Relaxed structures from a DFT study of these cases:
- an O vacancy with added F near the interface of amorphous HfO2 on amorphous Al2O3
- an O vacancy near the interface of amorphous HfO2 on amorphous Al2O3

They can include metastable forms and reference structures, such as a clean host or a free molecule. Learned potentials proposed many of the starting structures, and made any amorphous part.

A periodic cell (Al52Hf40O157), relaxed in r2SCAN:
249
Lattice="11 0 0 0 11 0 0 0 23.3476" pbc="T T T"
Al 7.805 5.684 -0.002
O 0.771 4.501 0.127
Hf 0.06 6.554 0.187
Hf 1.414 9.423 0.447
Hf 4.689 2.202 0.451
O 9.709 3.058 0.524
O 3.784 5.424 0.498
O 7.212 7.235 0.595
O 2.547 0.184 0.698
Hf 8.201 1.841 0.835
O 1.769 7.446 1.127
Hf 8.087 8.922 1.08
Hf 4.391 9.957 1.115
O 10.127 8.233 1.163
O 4.468 7.777 1.294
O 8.621 10.993 1.497
O 7.459 4.935 1.59
O 0.988 1.894 1.721
O 6.346 9.777 1.798
O 5.059 3.726 1.928
Hf 5.303 5.798 1.88
O 10.162 5.613 2.01
O 4.514 1.147 2.107
Hf 0.065 3.726 2.11
O 1.073 9.715 2.508
O 7.155 1.818 2.719
Hf 2.414 0.675 2.844
Hf 2.839 8.136 2.848
O 1.71 4.399 2.868
Hf 10.713 8.244 3.15
O 8.466 9.02 3.163
O 3.69 9.995 3.176
Hf 8.457 5.266 3.285
O 3.923 6.389 3.327
Hf 7.368 10.87 3.289
O 9.547 3.475 3.532
O 6.626 6.477 3.495
O 1.237 7.071 3.604
Hf 5.26 2.661 3.67
O 3.412 1.927 4.126
O 9.418 6.954 4.199
O 1.209 0.861 4.449
O 7.085 4.033 4.366
Hf 2.496 5.283 4.377
O 8.898 0.515 4.515
O 4.479 4.319 4.493
Hf 7.447 7.981 4.711
O 6.359 9.801 4.719
Hf 8.348 2.496 5.006
O 10.78 9.108 4.985
O 6.377 1.66 5.254
O 3.057 8.242 5.37
Hf 10.708 0.076 5.456
O 1.813 3.63 5.472
Hf 5.724 5.617 5.486
O 7.742 6.153 5.795
O 5.676 7.636 5.777
O 1.247 6.147 5.906
Hf 4.599 9.412 5.901
Hf 2.523 1.718 6.037
O 4.072 0.337 6.067
O 10.212 2.036 6.127
Hf 10.357 7.254 6.135
O 10.024 5.162 6.208
O 8.548 8.672 6.228
O 3.857 5.688 6.601
O 4.21 2.848 6.792
O 1.341 0.083 6.851
O 8.135 3.202 6.898
Hf 0.714 4.32 6.979
Hf 2.588 7.262 7.112
Hf 5.56 1.356 7.227
O 6.259 5.031 7.399
O 0.771 8.262 7.351
O 9.825 10.679 7.424
Hf 8.335 5.133 7.483
Hf 7.836 9.898 7.59
O 5.798 10.173 7.575
O 7.626 0.89 7.665
O 1.594 2.57 7.795
O 9.436 6.971 7.927
O 3.641 8.835 7.887
Hf 9.398 1.816 8.019
Hf 4.564 4.295 8.173
O 1.644 5.576 8.328
O 10.174 3.823 8.365
Hf 0.593 10.016 8.371
O 3.827 0.935 8.621
O 5.813 2.749 8.875
O 10.965 0.913 9.367
O 4.174 5.973 9.44
O 8.325 9.294 9.38
Hf 4.253 10.124 9.434
Hf 2.152 1.788 9.601
O 3.284 3.56 9.626
O 8.362 5.41 9.608
O 2.062 10.451 9.745
Hf 9.404 7.421 9.886
O 10.978 8.715 9.945
O 8.859 2.287 9.965
O 5.725 8.589 10.007
Hf 2.286 5.338 10.19
O 5.872 0.137 10.35
Hf 9.746 4.107 10.28
O 2.265 7.373 10.422
O 0.936 3.807 10.479
Hf 5.415 2.225 10.821
Hf 4.409 7.383 10.877
O 10.522 6.046 10.95
Hf 7.171 9.738 11.054
O 3.604 1.457 11.197
Hf 10.146 0.996 11.289
O 3.633 9.253 11.285
Hf 1.506 9.067 11.388
O 8.289 7.872 11.49
O 1.187 1.536 11.647
O 5.142 3.972 11.589
O 8.284 0.297 11.76
O 10.111 2.996 12.04
O 10.912 10.22 12.082
Al 0.888 3.293 12.204
O 3.36 5.901 12.202
O 5.871 6.69 12.18
O 6.464 1.952 12.636
Al 2.698 1.24 12.72
Al 10.679 6.239 12.699
Al 5.107 5.202 12.778
Al 7.367 7.331 12.917
O 0.936 7.532 12.893
O 6.814 9.149 12.991
O 0.779 4.901 13.071
O 2.073 10.451 13.212
Al 8.059 1.331 13.307
O 8.949 6.013 13.312
O 2.244 2.952 13.358
O 9.836 0.88 13.61
Al 2.424 6.699 13.551
O 4.186 0.659 13.653
Al 0.285 10.724 13.845
O 6.546 4.559 13.871
O 3.47 8.127 13.986
Al 5.611 1.53 14.133
Al 8.258 4.556 14.17
Al 3.551 10.002 14.239
O 8.591 2.845 14.26
O 4.526 5.692 14.478
O 7.01 0.474 14.563
Al 1.577 4.098 14.682
O 6.781 7.29 14.723
Al 6.809 9.714 14.665
O 0.861 1.211 14.886
Al 10.212 2.159 14.898
Al 4.866 7.476 14.976
O 2.041 5.836 15.08
O 10.763 9.675 15.179
O 10.839 3.853 15.275
Al 5.503 4.48 15.3
O 5.141 9.438 15.251
O 5.272 2.701 15.467
O 8.187 9.188 15.654
O 8.408 5.206 15.85
O 3.077 10.779 15.774
Al 8.181 7.35 15.937
Al 2.199 1.319 16.031
O 2.41 3.177 15.991
O 9.978 7.08 16.095
O 9.631 1.231 16.294
Al 10.263 5.186 16.425
Al 9.31 10.422 16.372
Al 0.063 8.463 16.453
O 4.301 7.239 16.638
Al 2.327 6.245 16.823
O 5.912 4.869 16.972
Al 4.338 10.247 17.011
O 1.629 7.909 17.107
Al 5.555 2.278 17.239
O 0.743 5.492 17.323
O 7.274 2.817 17.42
Al 7.693 4.636 17.424
O 5.37 0.605 17.452
O 7.368 7.124 17.503
Al 8.569 1.65 17.612
O 10.368 9.679 17.615
O 8.05 10.979 17.638
O 2.547 1.508 17.729
Al 2.573 3.34 17.79
Al 5.604 7.536 17.801
O 9.59 4.338 17.908
O 3.221 5.122 17.902
O 5.539 9.248 17.986
O 2.96 10.03 18.182
O 4.441 3.103 18.417
Al 4.921 4.909 18.509
Al 2.125 8.615 18.67
Al 6.838 10.259 18.678
O 1.173 3.492 18.915
Al 0.191 5.015 19.009
O 7.673 5.107 19.143
Al 2.718 0.47 19.248
O 9.204 2.03 19.178
O 5.344 6.522 19.175
Al 10.722 10.338 19.242
Al 8.048 6.981 19.281
O 9.779 6.834 19.401
O 0.887 0.602 19.518
O 7.708 8.874 19.47
Al 8.859 3.811 19.644
O 0.704 8.945 19.658
O 1.177 6.231 19.892
O 3.122 7.875 19.88
O 6.761 0.413 20.118
Al 1.013 2.27 20.2
O 2.766 1.962 20.274
O 5.386 4.382 20.276
Al 4.002 3.159 20.426
Al 0.028 7.495 20.406
O 9.533 10.751 20.444
O 10.324 4.232 20.534
O 3.827 10.622 20.491
Al 8.337 1.226 20.582
Al 2.739 6.277 20.745
O 7.888 2.998 20.904
Al 5.793 6.061 20.98
O 7.313 7.001 20.984
O 3.005 4.492 21.102
Al 4.036 8.857 21.093
Al 7.328 8.748 21.196
Al 5.315 0.252 21.284
O 5.102 2.193 21.431
O 5.719 9.358 21.447
Al 6.417 3.438 21.668
O 4.375 6.923 21.679
O 0.497 2.39 21.909
O 10.983 7.977 22.095
Al 9.692 10.614 22.205
Al 10.41 3.85 22.348
O 8.603 1.004 22.356
O 6.455 5.063 22.383
O 1.975 6.326 22.368
O 8.445 9.338 22.449
O 9.448 5.464 22.715
O 3.15 8.923 22.675
Al 2.522 4.539 22.888
O 0.252 10.955 22.949
O 5.107 0.309 23.054
O 2.835 2.768 23.232
Al 1.353 1.494 23.33
O 6.625 2.661 23.321
Al 3.359 7.133 23.311

A periodic cell (Al52Hf40O157, charge +1, net moment 1 μB), relaxed in r2SCAN:
249
Lattice="11 0 0 0 11 0 0 0 23.3476" pbc="T T T"
Al 7.788 5.732 0.018
Al 3.302 7.167 0.042
O 0.754 4.511 0.155
Hf 0.051 6.55 0.265
Hf 1.192 9.494 0.341
Hf 4.703 2.298 0.449
O 2.424 0.162 0.541
O 9.672 3.081 0.521
O 3.762 5.459 0.541
O 7.093 7.245 0.665
Hf 8.171 1.833 0.815
Hf 4.511 9.999 0.994
Hf 8.053 8.943 1.099
O 1.735 7.604 1.199
O 10.034 8.216 1.161
O 4.413 7.84 1.344
O 8.585 10.97 1.471
O 7.489 4.972 1.619
O 0.978 1.93 1.67
Hf 5.38 5.828 1.841
O 6.303 9.819 1.834
O 5.076 3.756 1.947
O 4.411 1.135 2.007
O 10.193 5.631 2.031
Hf 0.052 3.749 2.144
O 0.881 9.858 2.355
O 7.054 1.76 2.608
Hf 2.339 0.716 2.74
O 3.442 9.934 2.699
O 1.666 4.415 2.971
Hf 2.901 8.008 3.114
Hf 10.67 8.326 3.143
O 8.437 9.031 3.18
O 3.925 6.299 3.336
Hf 8.449 5.255 3.369
Hf 7.352 10.893 3.392
O 9.536 3.458 3.54
O 6.594 6.455 3.515
Hf 5.287 2.617 3.656
O 1.185 7.163 3.73
O 3.462 1.825 4.103
O 9.442 6.966 4.181
O 1.245 0.835 4.423
O 7.067 3.952 4.354
O 8.963 0.526 4.464
Hf 2.59 5.13 4.523
O 4.494 4.244 4.55
Hf 7.491 7.939 4.747
O 6.379 9.733 4.789
O 3.229 8.437 5.042
O 10.783 9.129 4.987
O 6.446 1.519 5.11
Hf 8.38 2.467 5.057
Hf 10.753 0.093 5.469
O 1.865 3.496 5.481
Hf 5.764 5.55 5.525
O 7.798 6.006 5.681
O 5.763 7.547 5.881
Hf 2.615 1.596 6.037
O 4.175 0.233 6.06
O 10.116 5.074 6.085
O 1.421 6.056 6.061
Hf 10.586 7.174 6.074
Hf 4.651 9.268 6.083
O 10.259 2.015 6.176
O 8.596 8.566 6.257
O 3.877 5.633 6.634
O 1.405 0.014 6.815
O 4.314 2.774 6.767
O 8.141 3.176 6.903
Hf 0.713 4.156 6.979
Hf 5.612 1.253 7.233
O 0.953 8.199 7.346
O 7.672 0.842 7.44
O 6.328 5.012 7.431
Hf 8.437 5.094 7.429
O 9.886 10.598 7.422
Hf 7.904 9.835 7.572
Hf 2.609 6.965 7.667
O 5.854 10.142 7.719
O 1.697 2.483 7.777
O 9.661 6.838 7.843
O 3.718 8.697 7.928
Hf 9.39 1.712 8.089
Hf 4.655 4.175 8.192
O 10.18 3.745 8.346
Hf 0.643 9.958 8.35
O 1.546 5.359 8.451
O 3.867 0.863 8.602
O 5.865 2.646 8.895
O 8.23 8.934 9.248
O 0.067 0.947 9.324
O 4.113 5.943 9.277
O 8.413 5.39 9.548
Hf 4.316 10.096 9.49
Hf 2.154 1.714 9.613
O 3.321 3.515 9.636
O 2.093 10.397 9.738
Hf 9.425 7.311 9.823
O 10.979 8.675 9.898
O 8.797 2.283 9.95
O 5.758 8.572 10.046
O 2.283 7.303 10.094
Hf 9.77 4.043 10.27
Hf 2.311 5.188 10.304
O 5.911 0.097 10.407
O 0.956 3.675 10.488
Hf 4.456 7.324 10.784
Hf 5.455 2.174 10.865
O 10.571 5.953 10.928
Hf 7.329 9.728 10.998
Hf 10.101 0.868 11.236
O 3.63 1.4 11.193
Hf 1.473 8.979 11.342
O 3.592 9.101 11.275
O 5.167 3.992 11.52
O 8.405 7.838 11.495
O 1.185 1.438 11.655
O 8.238 0.311 11.874
O 10.078 2.921 12.008
O 3.356 5.926 12.127
O 5.913 6.668 12.132
O 10.916 10.135 12.081
Al 0.85 3.167 12.217
Al 2.702 1.182 12.713
O 6.457 1.994 12.685
Al 10.697 6.165 12.671
Al 5.189 5.181 12.755
O 0.996 7.447 12.796
Al 7.403 7.34 12.882
O 6.888 9.136 12.949
O 0.786 4.815 13.045
O 2.083 10.418 13.223
Al 8.077 1.349 13.348
O 8.984 5.965 13.309
O 2.249 2.896 13.35
Al 2.484 6.685 13.55
O 9.857 0.855 13.634
O 4.199 0.636 13.652
Al 0.296 10.707 13.839
O 6.552 4.539 13.889
O 3.47 8.118 14
Al 5.607 1.516 14.161
Al 8.271 4.547 14.187
Al 3.565 9.986 14.247
O 8.616 2.842 14.291
O 4.514 5.683 14.415
O 7.012 0.48 14.592
Al 6.829 9.714 14.617
Al 1.578 4.081 14.662
O 6.796 7.271 14.694
O 0.875 1.201 14.906
Al 10.235 2.143 14.915
Al 4.889 7.487 14.952
O 2.029 5.831 15.064
O 5.163 9.421 15.204
O 10.773 9.664 15.181
O 10.853 3.85 15.301
Al 5.472 4.476 15.298
O 5.257 2.691 15.498
O 8.181 9.191 15.649
O 3.105 10.795 15.786
O 8.411 5.208 15.862
Al 8.175 7.36 15.93
Al 2.212 1.334 16.035
O 2.426 3.19 15.987
O 9.972 7.086 16.111
O 9.645 1.234 16.316
Al 10.271 5.202 16.434
Al 9.297 10.428 16.366
Al 0.056 8.47 16.462
O 4.293 7.211 16.604
Al 2.337 6.269 16.808
O 5.884 4.883 16.97
Al 4.297 10.283 17.049
O 1.628 7.931 17.128
Al 5.552 2.296 17.273
O 0.748 5.531 17.34
O 7.271 2.848 17.434
Al 7.668 4.683 17.427
O 5.379 0.612 17.532
O 7.343 7.135 17.494
O 8.032 0 17.637
Al 8.562 1.668 17.604
O 10.348 9.684 17.617
O 2.546 1.531 17.741
Al 2.565 3.367 17.785
Al 5.578 7.544 17.78
O 9.599 4.407 17.95
O 3.207 5.142 17.91
O 5.475 9.252 17.954
O 2.922 10.062 18.22
O 4.433 3.127 18.448
Al 4.903 4.94 18.519
Al 6.746 10.325 18.622
Al 2.082 8.645 18.698
O 1.168 3.523 18.919
Al 0.194 5.038 19.019
O 7.643 5.149 19.148
O 9.187 2.066 19.174
O 5.301 6.565 19.182
Al 10.673 10.37 19.232
Al 2.67 0.505 19.271
Al 7.982 7.031 19.299
O 0.837 0.64 19.523
O 9.698 6.962 19.515
O 7.558 8.914 19.465
Al 8.841 3.855 19.638
O 0.668 8.997 19.693
O 3.055 7.92 19.944
O 1.108 6.272 19.96
O 6.689 0.448 20.103
Al 0.967 2.306 20.194
O 2.724 1.995 20.3
O 5.343 4.438 20.306
Al 3.956 3.205 20.438
O 9.442 10.764 20.403
Al 8.267 1.27 20.542
Al 10.989 7.569 20.479
O 3.774 10.655 20.542
O 10.304 4.249 20.555
Al 2.682 6.321 20.797
O 7.841 3.041 20.874
Al 5.727 6.112 21.008
O 7.243 7.039 21.012
O 2.963 4.54 21.132
Al 7.228 8.784 21.189
Al 3.968 8.895 21.153
Al 5.28 0.316 21.276
O 5.063 2.251 21.448
O 5.64 9.398 21.566
Al 6.392 3.499 21.662
O 4.315 6.976 21.728
O 0.47 2.411 21.912
O 0.073 8.099 22.19
Al 9.541 10.624 22.153
O 8.484 1.016 22.317
Al 10.386 3.876 22.365
O 6.413 5.116 22.423
O 1.934 6.358 22.444
O 8.371 9.314 22.446
O 9.444 5.546 22.732
O 3.102 8.969 22.787
Al 2.507 4.571 22.92
O 0.085 10.957 22.892
O 5.184 0.4 23.055
O 2.829 2.804 23.236
Al 1.349 1.55 23.279
O 6.634 2.736 23.307

A periodic cell (Al52Hf40O157, charge +2), relaxed in r2SCAN:
249
Lattice="11 0 0 0 11 0 0 0 23.3476" pbc="T T T"
Al 3.314 7.165 0.031
O 0.762 4.515 0.148
Hf 0.069 6.556 0.232
Hf 1.199 9.493 0.345
Hf 4.705 2.308 0.45
O 9.681 3.092 0.52
O 3.773 5.457 0.538
O 2.434 0.164 0.554
O 7.115 7.249 0.655
Hf 8.184 1.848 0.817
Hf 4.526 9.999 0.974
O 10.077 8.241 1.142
Hf 8.083 8.936 1.08
O 1.748 7.599 1.193
O 4.425 7.837 1.337
O 8.594 10.98 1.477
O 7.51 4.979 1.602
O 0.981 1.931 1.673
Hf 5.397 5.829 1.825
O 6.325 9.815 1.797
O 4.439 1.154 2.018
O 5.094 3.764 1.958
O 10.228 5.677 2.037
Hf 0.074 3.763 2.125
O 0.925 9.825 2.376
Hf 2.351 0.71 2.737
O 7.106 1.779 2.67
O 3.485 9.944 2.696
O 1.694 4.397 2.961
Hf 2.939 8.015 3.09
Hf 10.724 8.243 3.121
O 8.457 9.017 3.161
Hf 8.461 5.274 3.345
O 3.971 6.309 3.349
Hf 7.383 10.871 3.342
O 9.552 3.486 3.526
O 6.619 6.473 3.502
Hf 5.283 2.625 3.664
O 1.255 7.102 3.71
O 3.46 1.824 4.109
O 9.459 6.967 4.198
O 7.08 3.986 4.342
O 1.242 0.836 4.416
O 8.946 0.519 4.486
Hf 2.583 5.167 4.503
O 4.492 4.243 4.561
Hf 7.497 7.958 4.736
O 6.372 9.753 4.746
Hf 8.379 2.485 5.007
O 3.227 8.45 5.03
O 10.817 9.1 4.959
O 6.432 1.589 5.203
Hf 10.753 0.064 5.437
O 1.874 3.527 5.492
Hf 5.763 5.573 5.495
O 7.798 6.041 5.695
O 5.768 7.573 5.869
Hf 2.596 1.609 6.027
Hf 4.654 9.294 6.043
O 4.163 0.256 6.081
O 10.274 2.031 6.128
O 10.114 5.126 6.138
O 1.41 6.086 6.059
Hf 10.544 7.208 6.106
O 8.597 8.621 6.244
O 3.879 5.662 6.624
O 1.393 0.014 6.81
O 4.272 2.783 6.792
O 8.171 3.179 6.878
Hf 0.727 4.194 6.978
Hf 5.618 1.288 7.224
O 6.323 5.004 7.399
Hf 8.416 5.11 7.434
O 0.924 8.203 7.362
O 9.88 10.642 7.406
O 7.687 0.856 7.597
Hf 2.608 6.986 7.636
Hf 7.896 9.859 7.59
O 5.859 10.158 7.697
O 1.637 2.473 7.794
O 9.559 6.922 7.873
O 3.712 8.717 7.897
Hf 9.443 1.77 8.015
Hf 4.65 4.199 8.176
O 10.182 3.782 8.347
Hf 0.64 9.969 8.348
O 1.558 5.386 8.449
O 3.868 0.89 8.627
O 5.869 2.678 8.894
O 4.126 5.951 9.281
O 0 0.866 9.361
O 8.377 9.258 9.375
Hf 4.302 10.095 9.448
Hf 2.165 1.724 9.612
O 3.317 3.519 9.62
O 8.401 5.396 9.558
O 2.099 10.411 9.726
O 8.888 2.242 9.942
Hf 9.424 7.366 9.853
O 0.001 8.673 9.915
O 5.778 8.553 9.996
O 2.301 7.318 10.108
Hf 9.761 4.069 10.27
Hf 2.33 5.205 10.298
O 5.866 0.091 10.428
O 0.95 3.716 10.491
Hf 5.428 2.186 10.848
Hf 4.457 7.329 10.785
O 10.54 5.997 10.932
Hf 7.221 9.702 11.06
O 3.607 1.433 11.205
Hf 10.161 0.952 11.284
Hf 1.497 8.999 11.349
O 3.623 9.123 11.254
O 5.133 3.981 11.546
O 8.325 7.829 11.47
O 1.188 1.483 11.672
O 8.295 0.283 11.759
O 10.099 2.962 12.028
O 3.353 5.939 12.127
O 5.901 6.667 12.136
O 10.942 10.17 12.066
Al 0.873 3.228 12.228
O 6.478 1.968 12.643
Al 2.709 1.212 12.736
Al 10.692 6.198 12.679
Al 5.169 5.184 12.765
O 0.991 7.478 12.798
Al 7.396 7.304 12.906
O 0.793 4.861 13.048
O 6.863 9.12 12.983
O 2.096 10.433 13.214
Al 8.08 1.33 13.304
O 8.966 5.988 13.304
O 2.257 2.933 13.359
O 9.863 0.865 13.595
Al 2.475 6.697 13.551
O 4.21 0.651 13.652
Al 0.31 10.708 13.841
O 6.551 4.545 13.88
O 3.475 8.128 13.991
Al 5.627 1.528 14.145
Al 8.269 4.545 14.185
O 8.609 2.835 14.259
Al 3.57 9.998 14.25
O 4.51 5.684 14.422
O 7.028 0.47 14.554
Al 6.821 9.71 14.65
Al 1.581 4.101 14.68
O 6.787 7.266 14.71
O 0.874 1.21 14.888
Al 10.228 2.153 14.899
Al 4.88 7.485 14.962
O 2.031 5.848 15.069
O 5.154 9.432 15.222
O 10.771 9.667 15.171
O 10.845 3.86 15.284
Al 5.479 4.481 15.3
O 5.273 2.695 15.484
O 8.183 9.188 15.656
O 3.097 10.804 15.782
O 8.411 5.209 15.855
Al 8.177 7.356 15.939
Al 2.204 1.34 16.038
O 2.422 3.195 15.992
O 9.975 7.089 16.105
O 9.636 1.237 16.293
Al 10.272 5.207 16.434
Al 9.296 10.431 16.37
Al 0.06 8.474 16.46
O 4.289 7.216 16.613
Al 2.343 6.277 16.817
O 5.888 4.888 16.969
Al 4.302 10.288 17.043
O 1.63 7.937 17.126
Al 5.557 2.301 17.266
O 0.752 5.53 17.335
O 7.275 2.853 17.423
Al 7.672 4.685 17.428
O 5.386 0.616 17.515
O 7.345 7.134 17.499
O 8.036 0.004 17.634
Al 8.564 1.674 17.597
O 10.355 9.694 17.611
O 2.548 1.535 17.74
Al 2.57 3.371 17.79
Al 5.58 7.55 17.787
O 9.6 4.41 17.943
O 3.211 5.146 17.916
O 5.481 9.258 17.954
O 2.931 10.069 18.215
O 4.44 3.13 18.444
Al 4.91 4.943 18.52
Al 6.753 10.328 18.625
Al 2.091 8.652 18.694
O 1.172 3.526 18.919
Al 0.199 5.041 19.017
O 7.647 5.15 19.15
O 9.184 2.073 19.168
O 5.306 6.568 19.186
Al 10.681 10.378 19.228
Al 2.679 0.508 19.269
Al 7.988 7.031 19.302
O 0.846 0.645 19.523
O 9.706 6.961 19.505
O 7.562 8.915 19.468
Al 8.847 3.858 19.637
O 0.675 9.004 19.683
O 3.063 7.926 19.94
O 1.118 6.275 19.952
O 6.697 0.453 20.104
Al 0.978 2.309 20.194
O 2.735 1.998 20.299
O 5.355 4.439 20.304
Al 3.967 3.207 20.435
O 9.451 10.776 20.398
Al 8.274 1.276 20.543
O 10.312 4.254 20.55
Al 10.998 7.575 20.462
O 3.786 10.657 20.539
Al 2.691 6.323 20.785
O 7.857 3.048 20.887
Al 5.733 6.113 21.006
O 7.253 7.039 21.019
O 2.974 4.543 21.127
Al 3.977 8.901 21.149
Al 7.234 8.787 21.191
Al 5.287 0.324 21.275
O 5.072 2.257 21.451
O 5.648 9.404 21.581
Al 6.4 3.502 21.664
O 4.323 6.981 21.726
O 0.476 2.413 21.911
Al 9.559 10.633 22.146
O 0.088 8.103 22.173
O 8.498 1.022 22.323
Al 10.393 3.876 22.354
O 6.411 5.118 22.427
O 1.946 6.358 22.436
O 8.392 9.32 22.435
O 9.457 5.549 22.725
O 3.109 8.973 22.787
Al 2.517 4.571 22.911
O 0.098 10.963 22.898
O 5.183 0.415 23.054
O 2.831 2.805 23.237
Al 1.353 1.549 23.28
O 6.641 2.74 23.319
Al 7.799 5.74 23.342

A periodic cell (Al52Hf40O157, charge +2), relaxed in r2SCAN:
249
Lattice="11 0 0 0 11 0 0 0 23.3476" pbc="T T T"
Al 3.31 7.16 0.005
O 0.768 4.521 0.141
Hf 0.068 6.56 0.196
Hf 4.716 2.322 0.437
Hf 1.197 9.489 0.371
O 9.694 3.086 0.512
O 3.76 5.459 0.531
O 2.434 0.16 0.572
O 7.13 7.281 0.6
Hf 8.205 1.836 0.812
Hf 4.537 9.991 0.941
O 10.12 8.26 1.145
Hf 8.117 8.937 1.099
O 1.76 7.577 1.161
O 4.431 7.835 1.312
O 8.608 10.967 1.485
O 7.508 5.011 1.575
O 0.995 1.934 1.684
Hf 5.375 5.835 1.82
O 6.333 9.82 1.79
O 5.103 3.782 1.942
O 4.454 1.2 2.027
Hf 0.098 3.784 2.119
O 10.257 5.732 2.052
O 0.976 9.741 2.423
O 7.154 1.781 2.675
O 3.525 9.965 2.661
Hf 2.373 0.72 2.756
O 1.688 4.365 3.011
Hf 2.948 8.03 3.036
Hf 10.747 8.122 3.135
O 8.442 8.979 3.174
Hf 8.42 5.252 3.329
O 3.97 6.316 3.347
Hf 7.368 10.857 3.342
O 9.552 3.49 3.502
O 6.607 6.487 3.487
Hf 5.279 2.646 3.644
O 1.316 7.035 3.691
O 3.46 1.837 4.137
O 9.44 6.923 4.241
O 7.06 3.944 4.291
O 1.244 0.839 4.425
O 8.968 0.473 4.461
O 4.455 4.234 4.576
Hf 2.535 5.239 4.551
Hf 7.472 7.926 4.731
O 6.412 9.739 4.787
Hf 8.375 2.433 4.925
O 3.202 8.548 4.941
O 10.803 9.023 4.975
O 6.421 1.528 5.127
Hf 10.765 0.013 5.424
O 1.867 3.569 5.56
Hf 5.634 5.573 5.557
O 7.72 5.962 5.663
O 5.758 7.584 5.867
Hf 4.616 9.283 6.02
O 4.145 0.263 6.086
Hf 2.597 1.655 6.053
O 10.258 2.022 6.12
O 10.017 5.112 6.148
O 1.264 6.097 6.074
Hf 10.409 7.192 6.193
O 8.595 8.455 6.336
O 3.767 5.873 6.452
O 8.067 3.085 6.806
O 1.421 10.997 6.79
O 4.315 2.821 6.943
Hf 0.629 4.152 7.009
Hf 5.634 1.249 7.151
Hf 8.317 5.006 7.309
O 9.891 10.585 7.377
O 7.703 0.767 7.507
O 6.249 5.049 7.486
O 0.735 8.148 7.454
Hf 7.881 9.79 7.606
Hf 2.519 6.951 7.662
O 5.845 10.11 7.694
O 1.536 2.435 7.81
O 3.61 8.73 7.82
Hf 9.411 1.717 7.997
O 9.281 6.665 8.166
Hf 0.702 9.993 8.347
O 9.94 3.828 8.391
O 1.425 5.359 8.429
Hf 4.817 4.046 8.543
O 3.877 0.849 8.674
O 6.005 2.418 8.875
O 4.045 5.934 9.218
O 0.022 0.789 9.344
O 8.418 9.307 9.412
Hf 4.277 9.98 9.392
Hf 2.171 1.702 9.622
O 3.162 3.537 9.597
O 2.153 10.38 9.755
O 8.912 2.062 9.941
O 2.232 7.347 9.968
Hf 9.576 7.508 9.961
O 5.793 8.473 9.955
O 0.034 8.784 9.979
Hf 2.18 5.239 10.297
Hf 9.697 3.902 10.429
O 5.842 10.975 10.433
O 0.883 3.665 10.52
Hf 5.537 1.949 10.819
O 5.447 4.021 10.765
Hf 4.492 7.179 10.799
O 8.051 4.782 10.937
O 10.573 5.98 10.893
Hf 7.2 9.613 11.075
O 3.66 1.541 11.234
O 3.678 9.006 11.24
Hf 10.188 0.785 11.28
Hf 1.581 8.934 11.418
O 8.419 7.866 11.535
O 1.231 1.399 11.628
O 8.256 0.235 11.773
Al 6.538 4.841 11.825
O 3.238 5.947 11.976
O 6.102 6.56 11.959
O 10.119 2.746 12.054
O 10.969 10.085 12.137
Al 0.886 3.126 12.225
O 6.49 2.092 12.608
Al 2.743 1.19 12.73
Al 10.796 6.188 12.68
O 1.112 7.417 12.783
O 0.731 4.74 13.033
Al 7.447 7.294 12.96
O 6.818 9.072 13.001
O 2.133 10.433 13.191
Al 8.127 1.344 13.276
O 2.247 2.861 13.368
O 9.109 6.073 13.387
O 4.261 0.634 13.624
O 9.851 0.786 13.629
O 6.756 4.643 13.627
Al 2.799 6.583 13.603
Al 0.332 10.678 13.875
O 3.538 8.19 13.981
Al 5.635 1.571 14.127
O 8.651 2.838 14.228
Al 8.445 4.572 14.177
Al 3.589 10.004 14.244
O 4.465 5.896 14.409
O 7.036 0.511 14.473
Al 6.837 9.766 14.64
Al 1.561 4.071 14.664
O 6.823 7.239 14.732
O 0.859 1.191 14.903
Al 10.233 2.12 14.907
Al 5.539 4.677 14.993
O 2.016 5.812 15.045
Al 4.92 7.557 15.005
O 10.793 9.649 15.202
O 5.319 2.904 15.251
O 10.823 3.847 15.295
O 5.197 9.482 15.259
O 8.2 9.216 15.62
O 3.041 10.77 15.749
O 8.432 5.211 15.846
Al 2.202 1.322 16.043
O 2.412 3.176 15.978
Al 8.194 7.389 15.954
O 9.972 7.098 16.163
O 9.61 1.226 16.294
Al 10.273 5.206 16.449
Al 9.326 10.425 16.36
Al 0.073 8.466 16.487
O 4.34 7.359 16.671
O 5.892 4.9 16.82
Al 2.309 6.267 16.788
Al 5.524 2.475 17.047
Al 4.358 10.343 16.965
O 5.282 0.804 17.069
O 1.647 7.935 17.117
O 7.269 2.864 17.333
O 0.753 5.525 17.331
Al 7.649 4.658 17.363
O 7.361 7.216 17.517
Al 8.507 1.655 17.573
O 10.361 9.701 17.626
O 8.031 10.973 17.635
O 2.51 1.54 17.744
Al 2.577 3.38 17.768
Al 5.614 7.678 17.833
O 9.623 4.394 17.942
O 3.214 5.188 17.879
O 5.559 9.411 18.014
O 3.002 10.083 18.19
O 4.446 3.18 18.358
Al 4.927 5.002 18.409
Al 2.151 8.667 18.66
Al 6.933 10.232 18.75
O 1.203 3.546 18.931
Al 0.201 5.044 19.016
O 9.138 2.07 19.134
O 7.645 5.135 19.082
O 5.346 6.597 19.168
Al 10.724 10.387 19.232
Al 2.711 0.511 19.25
Al 8.016 6.978 19.303
O 9.739 6.906 19.503
O 0.884 0.644 19.557
Al 8.859 3.854 19.601
O 7.652 8.845 19.565
O 0.716 8.999 19.652
O 1.145 6.271 19.933
O 3.096 7.93 19.922
O 6.727 0.447 20.097
Al 1.038 2.319 20.197
O 5.392 4.441 20.242
O 2.793 2.008 20.27
Al 4.019 3.227 20.372
Al 0.033 7.572 20.432
O 9.475 10.788 20.386
Al 8.297 1.293 20.546
O 10.316 4.244 20.541
O 3.809 10.656 20.538
Al 2.714 6.319 20.757
O 7.898 3.068 20.901
Al 5.723 6.087 20.984
O 7.281 6.958 21.044
O 3.018 4.543 21.111
Al 3.991 8.903 21.142
Al 5.305 0.331 21.262
Al 7.253 8.699 21.277
O 5.104 2.263 21.418
O 5.673 9.386 21.585
Al 6.42 3.496 21.653
O 4.334 6.979 21.714
O 0.504 2.414 21.907
O 0.085 8.102 22.146
Al 9.577 10.623 22.133
O 8.509 1.007 22.319
Al 10.393 3.868 22.342
O 6.366 5.097 22.435
O 1.949 6.351 22.401
O 8.428 9.306 22.45
O 9.454 5.54 22.722
O 3.11 8.974 22.776
Al 2.524 4.568 22.885
O 0.102 10.959 22.914
O 5.178 0.426 23.039
O 2.839 2.805 23.23
Al 1.362 1.549 23.289
O 6.66 2.725 23.315
Al 7.779 5.756 23.297
